Relaxed surfaces of Y3Au7Sn3 (P63/m)

Miller indices refer to the conventional cell with roughly a = 8.1 Å, c = 9.4 Å. A slab's termination, or an adsorbate's site, needn't be the most stable one. Unless it was free, the lattice is the bulk crystal's, which may come from another functional.

A (10-10) slab with Au22Sn18Y2 beyond the crystal's formula (64 Au, 36 Sn and 20 Y atoms), relaxed in r2SCAN:
120
Lattice="12.554 0 0 1.8648 12.4147 0 0 0 29.7811" pbc="T T F"
Au 3.15 7.196 7.174
Sn 4.017 4.477 7.31
Sn 11.651 1.434 7.445
Sn 13.363 5.665 7.47
Sn 6.607 1.201 7.594
Sn 7.597 8.985 7.613
Sn 4.523 9.599 7.559
Au 5.858 6.536 7.72
Au 3.71 12.195 7.742
Au 3.928 1.668 7.795
Sn 9.122 3.302 7.772
Au 8.784 6.033 7.826
Sn 13.725 9.009 7.802
Au 11.276 7.412 7.902
Au 9.529 11.107 7.873
Au 12.349 11.444 8.11
Au 1.354 2.067 9.331
Au 8.885 8.04 9.91
Y 8.908 0.553 10.034
Au 11.196 2.698 10.007
Y 3.688 6.683 10.025
Au 5.941 9.082 10.029
Sn 11.115 9.61 10.001
Au 1.058 4.795 10.077
Y 10.727 5.647 10.125
Au 2.967 9.703 10.089
Y 5.334 12.117 10.106
Sn 14.225 12.228 10.134
Sn 3.689 3.361 10.155
Sn 6.932 6.028 10.195
Au 5.993 1.627 10.286
Au 13.308 7.8 10.329
Au 8.132 10.896 10.302
Au 8.185 3.541 10.403
Au 10.845 7.807 12.285
Y 0.854 2.66 12.44
Au 8.708 5.876 12.433
Au 10.536 11.04 12.441
Au 3.384 12.16 12.445
Au 10.874 0.542 12.46
Au 3.723 1.643 12.458
Sn 10.158 3.38 12.544
Au 3.263 4.869 12.539
Au 5.482 6.801 12.538
Sn 4.694 9.635 12.491
Au 8.035 1.627 12.611
Sn 13.111 6.028 12.577
Au 2.687 7.774 12.591
Y 7.993 8.84 12.624
Y 13.352 10.006 12.573
Sn 7.827 12.266 12.621
Y 6.091 3.866 12.731
Y 10.67 5.867 14.699
Y 5.307 12.084 14.741
Sn 10.802 9.296 14.812
Sn 0 0 14.891
Au 6.152 1.684 14.874
Au 11.51 2.671 14.91
Au 8.383 3.489 14.888
Au 1.111 4.503 14.894
Sn 7.209 6.207 14.891
Au 13.308 7.912 14.888
Au 6.036 8.926 14.893
Au 2.909 9.744 14.871
Au 8.267 10.731 14.907
Y 9.112 0.331 15.04
Sn 3.617 3.119 14.969
Y 3.749 6.547 15.082
Y 8.328 8.549 17.051
Sn 6.592 0.148 17.16
Y 1.067 2.408 17.208
Y 6.426 3.574 17.157
Au 11.732 4.641 17.19
Au 8.937 5.614 17.243
Sn 1.308 6.386 17.204
Au 11.156 7.546 17.242
Sn 4.261 9.035 17.238
Au 6.384 10.787 17.17
Au 11.035 0.255 17.336
Au 3.883 1.374 17.34
Sn 9.725 2.78 17.29
Au 5.711 6.538 17.348
Y 13.565 9.755 17.341
Au 10.696 10.772 17.323
Au 3.545 11.873 17.321
Au 3.574 4.608 17.496
Au 6.233 8.874 19.378
Au 6.287 1.519 19.479
Au 1.11 4.615 19.452
Au 8.426 10.788 19.495
Sn 0.193 0.187 19.648
Sn 7.487 6.387 19.586
Sn 10.73 9.053 19.626
Y 9.084 0.298 19.675
Au 11.451 2.712 19.693
Y 3.692 6.768 19.656
Au 13.361 7.62 19.704
Y 5.511 11.862 19.748
Sn 3.304 2.804 19.78
Au 8.478 3.333 19.752
Y 10.73 5.732 19.756
Au 3.223 9.717 19.775
Au 5.534 4.374 19.871
Au 13.065 10.348 20.45
Au 2.07 0.97 21.671
Au 4.89 1.307 21.908
Au 3.142 5.003 21.879
Au 10.709 0.22 22.039
Sn 0.694 3.406 21.979
Au 5.634 6.382 21.955
Sn 5.297 9.112 22.009
Au 10.491 10.746 21.986
Au 8.561 5.879 22.061
Sn 9.896 2.816 22.222
Sn 6.822 3.43 22.168
Sn 7.812 11.214 22.187
Sn 1.056 6.75 22.312
Sn 2.768 10.981 22.336
Sn 10.402 7.938 22.471
Au 11.268 5.219 22.607

A (10-10) slab with Au22Sn18Y2 beyond the crystal's formula (64 Au, 36 Sn and 20 Y atoms), relaxed in r2SCAN:
120
Lattice="8.1912 0 0 0 19.027 0 0 0 29.7811" pbc="T T F"
Sn 0.268 11.333 6.877
Sn 6.7 0.355 7.407
Sn 6.571 4.436 7.437
Sn 4.392 10.878 7.354
Sn 3.961 13.891 7.384
Au 2.247 2.557 7.57
Sn 3.744 0.271 7.731
Au 6.555 9.327 7.713
Au 1.204 13.73 7.846
Au 2.051 9.595 7.87
Au 6.533 14.633 7.894
Sn 2.344 16.548 7.858
Sn 2.232 6.8 8.045
Au 7.676 6.872 8.125
Au 7.85 17.021 8.082
Au 3.972 4.706 8.268
Au 7.901 2.419 8.91
Au 7.44 11.901 9.532
Y 5.358 7.004 9.896
Y 5.447 16.608 9.879
Sn 8.133 9.235 10.007
Y 2.323 11.854 9.997
Au 4.988 13.31 10.029
Au 5.337 0.744 10.06
Sn 8.151 4.871 10.135
Au 5.016 10.384 10.072
Sn 0.054 18.974 10.122
Y 2.692 2.417 10.309
Au 5.518 3.618 10.299
Sn 8.057 14.49 10.265
Au 2.671 15.086 10.277
Au 2.737 18.125 10.268
Au 2.719 8.564 10.4
Au 2.552 5.624 10.579
Au 6.604 8.63 12.288
Au 6.686 18.146 12.337
Au 6.675 5.716 12.404
Au 1.185 10.397 12.421
Au 1.272 13.277 12.442
Au 1.307 0.926 12.518
Y 6.745 11.882 12.548
Au 6.596 15.263 12.514
Au 4.014 16.629 12.461
Sn 4.109 0.363 12.587
Au 1.265 3.855 12.607
Sn 4.145 4.336 12.628
Au 4.044 7.11 12.554
Sn 4.016 9.905 12.605
Sn 4.04 13.847 12.561
Y 1.068 16.644 12.553
Y 6.855 2.326 12.654
Y 1.041 7.188 12.706
Y 2.597 2.328 14.807
Au 2.752 8.557 14.826
Y 2.463 11.847 14.791
Sn 8.189 14.241 14.835
Au 2.683 15.222 14.766
Au 2.707 18.067 14.794
Sn 0 0 14.891
Sn 0.002 4.786 14.946
Au 2.747 5.717 14.854
Sn 0 9.514 14.891
Au 5.445 13.31 14.927
Au 5.484 0.96 14.987
Au 5.508 3.805 15.015
Y 5.728 7.18 14.99
Au 5.44 10.47 14.955
Y 5.594 16.699 14.974
Y 7.15 11.839 17.076
Y 1.336 16.701 17.127
Y 7.124 2.383 17.228
Sn 4.152 5.18 17.22
Y 1.446 7.145 17.233
Sn 4.176 9.122 17.176
Au 4.147 11.917 17.227
Sn 4.047 14.691 17.153
Au 6.926 15.172 17.174
Sn 4.082 18.664 17.194
Au 4.177 2.398 17.321
Au 1.596 3.764 17.267
Au 6.919 5.75 17.339
Au 6.884 18.101 17.263
Au 1.505 0.881 17.444
Au 7.007 8.63 17.361
Au 1.516 13.311 17.377
Au 1.587 10.397 17.493
Au 5.64 13.403 19.202
Au 5.472 10.463 19.381
Au 5.455 0.902 19.513
Au 5.52 3.941 19.504
Sn 0.134 4.537 19.516
Au 2.673 15.409 19.482
Y 5.5 16.61 19.472
Sn 0.04 14.156 19.646
Sn 8.138 0.053 19.659
Au 3.176 8.643 19.709
Au 2.854 18.283 19.721
Au 3.203 5.717 19.752
Y 5.868 7.173 19.784
Sn 0.058 9.792 19.774
Y 2.744 2.419 19.902
Y 2.834 12.023 19.885
Au 0.751 7.126 20.25
Au 0.29 16.608 20.871
Au 4.219 14.321 21.513
Au 0.341 2.006 21.7
Au 0.516 12.155 21.656
Sn 5.959 12.227 21.736
Sn 5.847 2.479 21.923
Au 1.658 4.394 21.887
Au 6.987 5.297 21.935
Au 6.14 9.432 21.911
Au 1.636 9.7 22.068
Sn 4.447 18.756 22.05
Au 5.944 16.47 22.211
Sn 1.62 14.591 22.344
Sn 4.23 5.136 22.397
Sn 3.799 8.149 22.427
Sn 1.491 18.672 22.374
Sn 7.923 7.694 22.904

A (10-10) slab with Au14Sn10Y2 beyond the crystal's formula (28 Au, 16 Sn and 8 Y atoms), relaxed in r2SCAN:
52
Lattice="8.1912 0 0 0 9.5135 0 0 0 27.3325" pbc="T T F"
Au 0.592 7.135 7.229
Sn 0.072 0.34 7.473
Sn 0.072 4.417 7.473
Sn 6.048 7.135 7.769
Au 5.475 0.465 7.882
Au 5.475 4.292 7.882
Au 2.899 5.714 7.955
Au 2.899 8.556 7.955
Sn 3.206 2.378 8.35
Y 6.682 2.378 9.831
Au 1.153 0.898 10.025
Au 1.153 3.858 10.025
Au 6.927 5.677 10.135
Au 6.927 8.594 10.135
Y 1.414 7.135 10.151
Sn 4.036 4.804 10.312
Sn 4.036 9.466 10.312
Y 2.945 2.378 12.3
Y 5.471 7.135 12.334
Au 5.637 0.944 12.431
Au 0.044 2.378 12.374
Au 5.637 3.813 12.431
Sn 8.19 5.116 12.579
Au 2.683 5.737 12.586
Au 2.683 8.533 12.586
Sn 8.19 9.154 12.579
Au 1.413 0.98 14.747
Au 1.413 3.777 14.747
Sn 4.097 0.359 14.753
Sn 4.097 4.398 14.753
Au 6.65 5.701 14.901
Au 6.65 8.569 14.901
Y 6.816 2.378 14.998
Y 1.15 7.135 15.033
Au 4.052 7.135 14.959
Sn 0.059 0.047 17.021
Sn 0.059 4.709 17.021
Au 5.359 0.92 17.197
Y 2.681 2.378 17.181
Au 5.359 3.837 17.197
Au 2.943 5.655 17.307
Au 2.943 8.615 17.307
Y 5.605 7.135 17.502
Sn 0.89 7.135 18.983
Au 1.196 0.958 19.377
Au 1.196 3.799 19.377
Au 6.812 5.221 19.45
Au 6.812 9.049 19.45
Sn 6.239 2.378 19.564
Sn 4.023 5.097 19.859
Sn 4.023 9.174 19.859
Au 3.504 2.378 20.104

A (10-10) slab with Au10Sn8 beyond the crystal's formula (24 Au, 14 Sn and 6 Y atoms), relaxed in r2SCAN:
44
Lattice="8.1912 0 0 0 9.5135 0 0 0 25.2203" pbc="T T F"
Au 3.634 2.378 7.34
Sn 4.1 5.04 7.524
Sn 4.1 9.231 7.524
Sn 1.902 7.135 7.767
Sn 6.401 2.378 7.937
Au 1.329 0.958 8.123
Au 1.329 3.799 8.123
Au 6.681 5.695 8.151
Au 6.681 8.576 8.151
Au 0.213 7.135 10.046
Au 2.811 5.63 10.143
Au 2.811 8.64 10.143
Au 5.311 0.912 10.198
Au 5.311 3.845 10.198
Sn 8.105 0.332 10.343
Sn 8.105 4.425 10.343
Y 5.321 7.135 10.334
Y 2.709 2.378 10.352
Y 6.636 2.378 12.535
Sn 4.096 0 12.61
Sn 4.096 4.757 12.61
Au 6.825 5.706 12.566
Au 6.825 8.564 12.566
Au 1.366 0.95 12.654
Au 1.366 3.807 12.654
Y 1.555 7.135 12.686
Y 2.87 2.378 14.887
Sn 0.086 5.089 14.877
Y 5.482 7.135 14.869
Sn 0.086 9.181 14.877
Au 2.88 5.669 15.023
Au 2.88 8.602 15.023
Au 5.38 0.874 15.077
Au 5.38 3.883 15.077
Au 7.978 2.378 15.174
Au 1.51 0.938 17.07
Au 1.51 3.819 17.07
Au 6.862 5.714 17.097
Au 6.862 8.556 17.097
Sn 1.79 7.135 17.284
Sn 6.289 2.378 17.453
Sn 4.091 0.283 17.696
Sn 4.091 4.474 17.696
Au 4.557 7.135 17.88

A (10-10) slab with Au14Sn12 beyond the crystal's formula (56 Au, 30 Sn and 18 Y atoms), relaxed in r2SCAN:
104
Lattice="9.5135 0 0 0 16.3824 0 0 0 27.3325" pbc="T T F"
Au 7.135 15.801 7.153
Au 7.135 7.894 7.319
Sn 0.315 0.031 7.475
Sn 4.442 0.031 7.475
Sn 0.221 8.558 7.568
Sn 4.535 8.558 7.568
Sn 7.135 2.113 7.745
Au 0.904 11.287 7.679
Au 3.853 11.287 7.679
Au 5.684 13.485 7.692
Au 8.586 13.485 7.692
Au 0.354 2.862 8.008
Au 4.403 2.862 8.008
Au 5.729 5.544 8.018
Au 8.541 5.544 8.018
Y 7.135 10.908 8.138
Sn 2.378 13.83 8.06
Sn 2.378 4.916 8.192
Y 2.378 1.496 9.758
Y 2.378 9.767 9.798
Au 0.957 6.996 9.86
Au 3.8 6.996 9.86
Y 7.135 14.876 10.012
Au 5.705 1.21 10.115
Au 8.565 1.21 10.115
Au 0.832 15.199 10.079
Au 3.925 15.199 10.079
Au 5.592 9.438 10.196
Au 8.679 9.438 10.196
Sn 4.83 12.318 10.206
Sn 9.44 12.318 10.206
Y 7.135 6.852 10.284
Sn 4.839 4.27 10.361
Sn 9.432 4.27 10.361
Y 2.378 13.43 12.198
Y 7.135 2.739 12.336
Y 2.378 5.321 12.304
Au 2.378 8.202 12.282
Au 2.378 16.365 12.327
Au 0.959 2.587 12.352
Au 3.798 2.587 12.352
Au 0.948 10.796 12.383
Au 3.808 10.796 12.383
Y 7.135 10.933 12.367
Au 5.732 13.728 12.5
Au 8.538 13.728 12.5
Sn 5.152 0.056 12.577
Sn 9.118 0.056 12.577
Au 5.739 5.524 12.725
Au 8.531 5.524 12.725
Sn 5.076 8.195 12.665
Sn 9.194 8.195 12.665
Au 0.982 14.954 14.608
Au 3.774 14.954 14.608
Sn 0.319 12.283 14.667
Sn 4.438 12.283 14.667
Sn 0.395 4.04 14.755
Sn 4.361 4.04 14.755
Au 0.975 6.75 14.832
Au 3.781 6.75 14.832
Au 5.705 9.683 14.949
Au 8.565 9.683 14.949
Y 2.378 1.356 14.997
Au 5.716 1.509 14.98
Au 8.555 1.509 14.98
Au 7.135 4.113 15.005
Y 2.378 9.545 14.965
Y 7.135 15.157 15.028
Y 7.135 7.048 15.135
Au 7.135 12.276 15.05
Y 2.378 13.626 17.049
Sn 0.082 16.208 16.972
Sn 4.675 16.208 16.972
Sn 0.073 8.16 17.126
Sn 4.684 8.16 17.126
Au 0.835 11.04 17.136
Au 3.922 11.04 17.136
Au 0.948 2.885 17.218
Au 3.809 2.885 17.218
Au 5.589 5.279 17.254
Au 8.682 5.279 17.254
Y 2.378 5.602 17.321
Y 7.135 10.711 17.535
Au 5.713 13.482 17.473
Au 8.557 13.482 17.473
Y 7.135 2.599 17.575
Sn 7.135 15.562 19.14
Y 2.378 9.57 19.195
Au 5.111 1.234 19.325
Au 9.16 1.234 19.325
Sn 7.135 6.648 19.272
Au 0.972 14.934 19.315
Au 3.785 14.934 19.315
Sn 2.378 1.982 19.587
Au 0.927 6.993 19.64
Au 3.83 6.993 19.64
Au 5.661 9.191 19.654
Au 8.609 9.191 19.654
Sn 4.978 11.92 19.765
Sn 9.292 11.92 19.765
Sn 5.072 4.065 19.857
Sn 9.199 4.065 19.857
Au 2.378 12.584 20.014
Au 2.378 4.677 20.18

A (10-10) slab with Au7Sn5Y beyond the crystal's formula (28 Au, 14 Sn and 10 Y atoms), relaxed in r2SCAN:
52
Lattice="8.1912 0 0 0 9.5135 0 0 0 27.3325" pbc="T T F"
Au 0.277 7.135 7.27
Sn 7.833 0.231 7.571
Sn 7.833 4.525 7.571
Au 5.016 0.888 7.778
Au 5.016 3.869 7.778
Au 2.716 5.709 7.779
Au 2.716 8.562 7.779
Sn 2.468 2.378 7.942
Y 5.403 7.135 8.114
Y 6.666 2.378 9.777
Au 1.207 0.87 10.051
Au 1.207 3.887 10.051
Au 6.952 5.635 10.147
Y 1.421 7.135 10.127
Au 6.952 8.635 10.147
Sn 4.013 4.853 10.237
Sn 4.013 9.417 10.237
Y 2.905 2.378 12.238
Au 5.574 0.959 12.334
Au 8.178 2.378 12.32
Au 5.574 3.798 12.334
Y 5.46 7.135 12.349
Sn 8.152 5.119 12.638
Au 2.666 5.732 12.604
Au 2.666 8.538 12.604
Sn 8.152 9.151 12.638
Sn 4.134 0.362 14.694
Au 1.429 0.976 14.729
Au 1.429 3.781 14.729
Sn 4.134 4.395 14.694
Y 6.827 2.378 14.983
Au 6.712 5.716 14.998
Au 4.109 7.135 15.012
Au 6.712 8.554 14.998
Y 1.191 7.135 15.095
Sn 0.082 0.096 17.095
Sn 0.082 4.66 17.095
Au 5.335 0.879 17.185
Y 2.675 2.378 17.206
Au 5.335 3.878 17.185
Au 2.889 5.627 17.282
Au 2.889 8.644 17.282
Y 5.621 7.135 17.555
Y 6.884 2.378 19.218
Sn 1.628 7.135 19.39
Au 1.379 0.952 19.553
Au 1.379 3.805 19.553
Au 7.27 5.645 19.555
Au 7.27 8.625 19.555
Sn 4.454 4.988 19.762
Sn 4.454 9.282 19.762
Au 3.819 2.378 20.063

A (10-10) slab with Au14Sn10Y2 beyond the crystal's formula (56 Au, 28 Sn and 20 Y atoms), relaxed in r2SCAN:
104
Lattice="9.5135 0 0 0 16.3824 0 0 0 27.3325" pbc="T T F"
Au 7.135 15.697 7.195
Au 7.135 7.839 7.272
Sn 0.337 16.306 7.516
Sn 4.42 16.306 7.516
Sn 0.252 8.341 7.562
Sn 4.505 8.341 7.562
Au 0.897 11.13 7.562
Au 3.86 11.13 7.562
Au 5.626 13.408 7.697
Au 8.644 13.408 7.697
Sn 7.135 2.012 7.771
Au 0.387 2.731 7.96
Au 4.369 2.731 7.96
Au 5.682 5.503 7.994
Au 8.588 5.503 7.994
Y 7.135 10.868 8.059
Y 2.378 13.673 8.187
Sn 2.378 4.935 8.293
Y 2.378 1.5 9.805
Y 2.378 9.807 9.813
Au 0.95 7.021 9.993
Au 3.807 7.021 9.993
Au 5.571 9.473 10.107
Au 8.699 9.473 10.107
Y 7.135 14.82 10.056
Au 0.845 15.238 10.139
Au 3.911 15.238 10.139
Au 5.713 1.189 10.163
Au 8.558 1.189 10.163
Y 7.135 6.853 10.218
Sn 4.76 12.314 10.221
Sn 9.51 12.314 10.221
Sn 4.842 4.196 10.309
Sn 9.428 4.196 10.309
Y 7.135 2.727 12.334
Y 2.378 5.29 12.279
Y 7.135 10.932 12.281
Y 2.378 13.412 12.254
Au 0.951 2.554 12.36
Au 3.806 2.554 12.36
Au 2.378 8.199 12.356
Au 2.378 16.348 12.385
Au 0.938 10.771 12.46
Au 3.819 10.771 12.46
Au 5.724 13.67 12.533
Au 8.546 13.67 12.533
Sn 5.166 0.012 12.629
Sn 9.105 0.012 12.629
Au 5.736 5.525 12.647
Au 8.534 5.525 12.647
Sn 5.094 8.195 12.587
Sn 9.176 8.195 12.587
Sn 0.409 4.083 14.704
Sn 4.348 4.083 14.704
Sn 0.337 12.283 14.745
Sn 4.42 12.283 14.745
Au 0.98 14.953 14.686
Au 3.777 14.953 14.686
Au 0.967 6.808 14.8
Au 3.789 6.808 14.8
Au 7.135 4.13 14.948
Au 5.694 9.707 14.872
Au 8.576 9.707 14.872
Y 2.378 1.369 14.999
Au 5.708 1.541 14.972
Au 8.562 1.541 14.972
Au 7.135 12.279 14.977
Y 7.135 7.066 15.078
Y 2.378 9.546 15.052
Y 7.135 15.188 15.053
Sn 0.086 16.282 17.023
Sn 4.671 16.282 17.023
Sn 0.003 8.164 17.112
Sn 4.754 8.164 17.112
Y 2.378 13.626 17.114
Au 0.956 2.906 17.169
Au 3.801 2.906 17.169
Au 5.602 5.24 17.193
Au 8.668 5.24 17.193
Au 0.815 11.005 17.226
Au 3.942 11.005 17.226
Y 2.378 5.658 17.276
Au 5.706 13.457 17.34
Au 8.564 13.457 17.34
Y 7.135 2.595 17.528
Y 7.135 10.671 17.519
Sn 7.135 15.543 19.039
Y 7.135 6.805 19.145
Y 2.378 9.61 19.273
Au 0.926 14.975 19.338
Au 3.831 14.975 19.338
Au 5.144 1.365 19.372
Au 9.126 1.365 19.372
Sn 2.378 2.083 19.562
Au 0.869 7.07 19.636
Au 3.887 7.07 19.636
Sn 5.094 4.172 19.817
Sn 9.177 4.172 19.817
Au 5.654 9.349 19.77
Au 8.616 9.349 19.77
Sn 5.009 12.137 19.77
Sn 9.262 12.137 19.77
Au 2.378 4.781 20.138
Au 2.378 12.639 20.061

A (10-10) slab with Au9Sn3Y beyond the crystal's formula (30 Au, 12 Sn and 10 Y atoms), relaxed in r2SCAN:
52
Lattice="8.1912 0 0 0 9.5135 0 0 0 27.3325" pbc="T T F"
Au 0.317 7.135 7.269
Sn 7.811 0.23 7.434
Sn 7.811 4.526 7.434
Au 5.108 0.687 7.66
Au 5.108 4.07 7.66
Au 2.683 5.677 7.884
Au 2.683 8.593 7.884
Y 5.371 7.135 8.037
Au 3.341 2.378 9.323
Au 0.935 0.93 9.786
Y 6.442 2.378 9.778
Au 0.935 3.827 9.786
Au 6.85 5.649 10.135
Au 6.85 8.621 10.135
Y 1.346 7.135 10.185
Sn 4.01 4.927 10.256
Sn 4.01 9.343 10.256
Au 8.157 2.378 12.239
Y 2.878 2.378 12.275
Y 5.464 7.135 12.389
Au 5.563 0.93 12.454
Au 5.563 3.826 12.454
Sn -0.001 5.096 12.551
Au 2.699 5.715 12.605
Au 2.699 8.555 12.605
Sn -0.001 9.174 12.551
Au 1.397 0.958 14.728
Au 1.397 3.798 14.728
Sn 4.096 0.34 14.781
Sn 4.096 4.417 14.781
Y 6.823 2.378 14.943
Au 6.724 5.687 14.879
Au 6.724 8.583 14.879
Y 1.218 7.135 15.057
Au 4.13 7.135 15.093
Sn 0.086 0.171 17.076
Y 2.75 2.378 17.148
Sn 0.086 4.586 17.076
Au 5.437 0.892 17.197
Au 5.437 3.864 17.197
Au 3.16 5.687 17.547
Au 3.16 8.584 17.547
Y 5.845 7.135 17.555
Au 0.755 7.135 18.01
Y 6.916 2.378 19.296
Au 1.413 0.92 19.448
Au 1.413 3.837 19.448
Au 7.178 5.443 19.672
Au 7.178 8.827 19.672
Sn 4.476 4.987 19.899
Sn 4.476 9.283 19.899
Au 3.779 2.378 20.064

A (10-10) slab with Au7Sn5Y beyond the crystal's formula (56 Au, 26 Sn and 22 Y atoms), relaxed in r2SCAN:
104
Lattice="9.5135 0 0 0 16.3824 0 0 0 27.3325" pbc="T T F"
Au 7.135 15.996 7.248
Au 7.135 7.806 7.272
Sn 0.233 0.252 7.563
Sn 4.524 0.252 7.563
Sn 0.274 8.313 7.601
Sn 4.483 8.313 7.601
Au 0.885 3.085 7.722
Au 3.871 3.085 7.722
Au 5.674 5.382 7.726
Au 8.596 5.382 7.726
Au 0.804 11.095 7.781
Au 3.952 11.095 7.781
Au 5.708 13.543 7.804
Au 8.563 13.543 7.804
Y 7.135 2.761 8.053
Y 2.378 5.702 8.089
Y 7.135 10.817 8.067
Sn 2.378 13.546 8.063
Y 2.378 1.581 9.819
Y 2.378 9.636 9.834
Au 0.894 15.186 9.983
Au 3.862 15.186 9.983
Au 5.611 1.273 10.087
Au 8.659 1.273 10.087
Y 7.135 6.694 10.126
Y 7.135 14.969 10.088
Sn 4.79 4.17 10.25
Sn 9.48 4.17 10.25
Au 0.851 6.98 10.211
Au 3.906 6.98 10.211
Au 5.653 9.379 10.167
Au 8.617 9.379 10.167
Sn 4.833 12.32 10.218
Sn 9.438 12.32 10.218
Y 2.378 13.452 12.187
Y 7.135 2.75 12.295
Y 2.378 5.243 12.324
Au 0.958 10.751 12.332
Au 3.799 10.751 12.332
Y 7.135 10.917 12.296
Au 2.378 16.372 12.332
Au 0.938 2.594 12.431
Au 3.819 2.594 12.431
Au 2.378 8.17 12.43
Au 5.728 13.707 12.537
Au 8.542 13.707 12.537
Sn 5.112 0.021 12.557
Sn 9.158 0.021 12.557
Au 5.728 5.49 12.619
Au 8.543 5.49 12.619
Sn 5.153 8.205 12.696
Sn 9.117 8.205 12.696
Sn 0.396 12.273 14.637
Sn 4.361 12.273 14.637
Au 0.971 14.988 14.714
Au 3.786 14.988 14.714
Sn 0.355 4.074 14.776
Sn 4.402 4.074 14.776
Au 0.971 6.772 14.795
Au 3.786 6.772 14.795
Au 5.695 1.501 14.902
Au 8.576 1.501 14.902
Au 7.135 12.308 14.903
Y 2.378 1.346 15.038
Au 7.135 4.106 15
Y 2.378 9.562 15.036
Au 5.715 9.728 15.001
Au 8.556 9.728 15.001
Y 7.135 15.235 15.009
Y 7.135 7.026 15.145
Sn 0.076 8.158 17.115
Sn 4.681 8.158 17.115
Au 5.608 13.499 17.122
Au 8.662 13.499 17.122
Sn 0.034 16.308 17.083
Sn 4.723 16.308 17.083
Au 0.855 2.823 17.246
Au 3.902 2.823 17.246
Y 2.378 5.509 17.244
Au 0.896 11.099 17.165
Au 3.861 11.099 17.165
Y 2.378 13.784 17.206
Au 5.651 5.292 17.35
Au 8.619 5.292 17.35
Y 7.135 2.515 17.513
Y 7.135 10.842 17.499
Y 7.135 14.776 19.243
Y 2.378 1.334 19.279
Sn 7.135 6.932 19.269
Y 2.378 9.661 19.266
Au 0.951 6.935 19.529
Au 3.806 6.935 19.529
Au 5.642 1.01 19.61
Au 8.628 1.01 19.61
Au 5.561 9.383 19.552
Au 8.709 9.383 19.552
Au 0.917 15.096 19.606
Au 3.839 15.096 19.606
Sn 5.031 12.165 19.732
Sn 9.239 12.165 19.732
Sn 4.99 3.843 19.77
Sn 9.281 3.843 19.77
Au 2.378 4.482 20.085
Au 2.378 12.672 20.061

A (10-10) slab with Au18Sn6Y2 beyond the crystal's formula (60 Au, 24 Sn and 20 Y atoms), relaxed in r2SCAN:
104
Lattice="8.1912 0 0 0 19.027 0 0 0 27.3325" pbc="T T F"
Au 0.58 6.994 7.258
Au 0.596 16.956 7.289
Sn 8.035 9.581 7.437
Sn 7.885 14.364 7.381
Sn 0.001 0.629 7.461
Au 5.342 10.041 7.604
Au 5.462 12.956 7.563
Au 5.388 3.948 7.66
Sn 8.15 4.388 7.666
Au 2.994 5.543 7.704
Au 2.758 18.621 7.739
Au 5.349 0.944 7.845
Au 2.98 8.398 7.849
Y 5.647 6.96 7.988
Au 2.531 15.065 8.032
Y 2.745 2.559 8.202
Au 3.423 11.73 9.195
Au 4.592 16.82 9.168
Au 0.96 13.19 9.63
Au 7.084 18.115 9.716
Au 1.062 10.336 9.799
Y 6.558 11.688 9.817
Au 6.997 15.164 9.927
Y 6.577 2.447 10.019
Au 6.956 8.527 10.142
Sn 4.199 14.236 10.063
Y 1.536 16.768 10.121
Au 1.105 1.008 10.169
Au 6.922 5.607 10.238
Y 1.483 7.061 10.155
Sn 3.991 0.227 10.301
Au 1.13 3.923 10.269
Sn 4.118 9.255 10.257
Sn 4.081 4.756 10.35
Y 5.504 16.73 12.121
Y 2.922 11.842 12.208
Au 0.038 11.925 12.257
Au 5.642 13.293 12.344
Y 2.906 2.425 12.389
Y 5.472 7.108 12.396
Sn 0.058 14.659 12.368
Au 2.798 15.177 12.364
Sn 8.152 18.632 12.426
Sn 0.042 9.194 12.537
Au 5.588 10.391 12.484
Au 5.576 0.963 12.552
Au 8.155 2.363 12.566
Au 2.713 8.519 12.591
Au 2.705 18.082 12.616
Au 5.591 3.849 12.678
Sn 0.006 5.116 12.728
Au 2.726 5.701 12.689
Au 1.369 13.326 14.644
Sn 4.09 13.911 14.604
Au 1.39 0.945 14.717
Au 1.383 10.508 14.742
Au 6.696 15.178 14.654
Au 6.699 8.636 14.848
Sn 4.054 9.833 14.796
Au 4.132 16.664 14.767
Au 6.711 18.064 14.78
Sn 4.135 0.395 14.906
Y 6.815 11.919 14.936
Y 1.189 16.602 14.944
Au 1.298 3.85 14.969
Sn 4.037 4.368 14.964
Au 6.645 5.734 14.989
Au 4.058 7.102 15.075
Y 1.173 7.185 15.125
Y 6.782 2.297 15.211
Sn 0.014 14.271 16.982
Sn 0.104 18.8 17.032
Sn 8.169 9.772 17.075
Au 5.365 13.42 17.095
Au 2.965 15.104 17.063
Y 2.56 2.259 17.212
Au 5.33 10.5 17.191
Y 2.612 11.966 17.177
Au 2.991 18.019 17.164
Sn 8.088 4.791 17.27
Y 5.71 16.58 17.314
Au 5.29 3.863 17.406
Y 5.728 7.339 17.515
Au 3.034 8.691 17.533
Au 5.203 0.912 17.617
Au 3.135 5.837 17.703
Au 0.673 7.297 18.138
Au 7.695 2.207 18.165
Y 1.35 16.468 19.13
Au 1.565 3.962 19.3
Y 6.64 12.067 19.345
Au 1.115 10.629 19.483
Au 6.938 18.083 19.487
Au 1.337 0.406 19.594
Au 1.101 13.484 19.628
Au 6.944 8.986 19.729
Sn 4.136 14.639 19.666
Au 6.899 15.079 19.672
Au 6.825 6.071 19.769
Sn 4.252 9.446 19.895
Sn 4.095 18.398 19.871
Au 3.5 2.071 20.044
Sn 4.402 4.663 19.951
Au 3.515 12.033 20.074
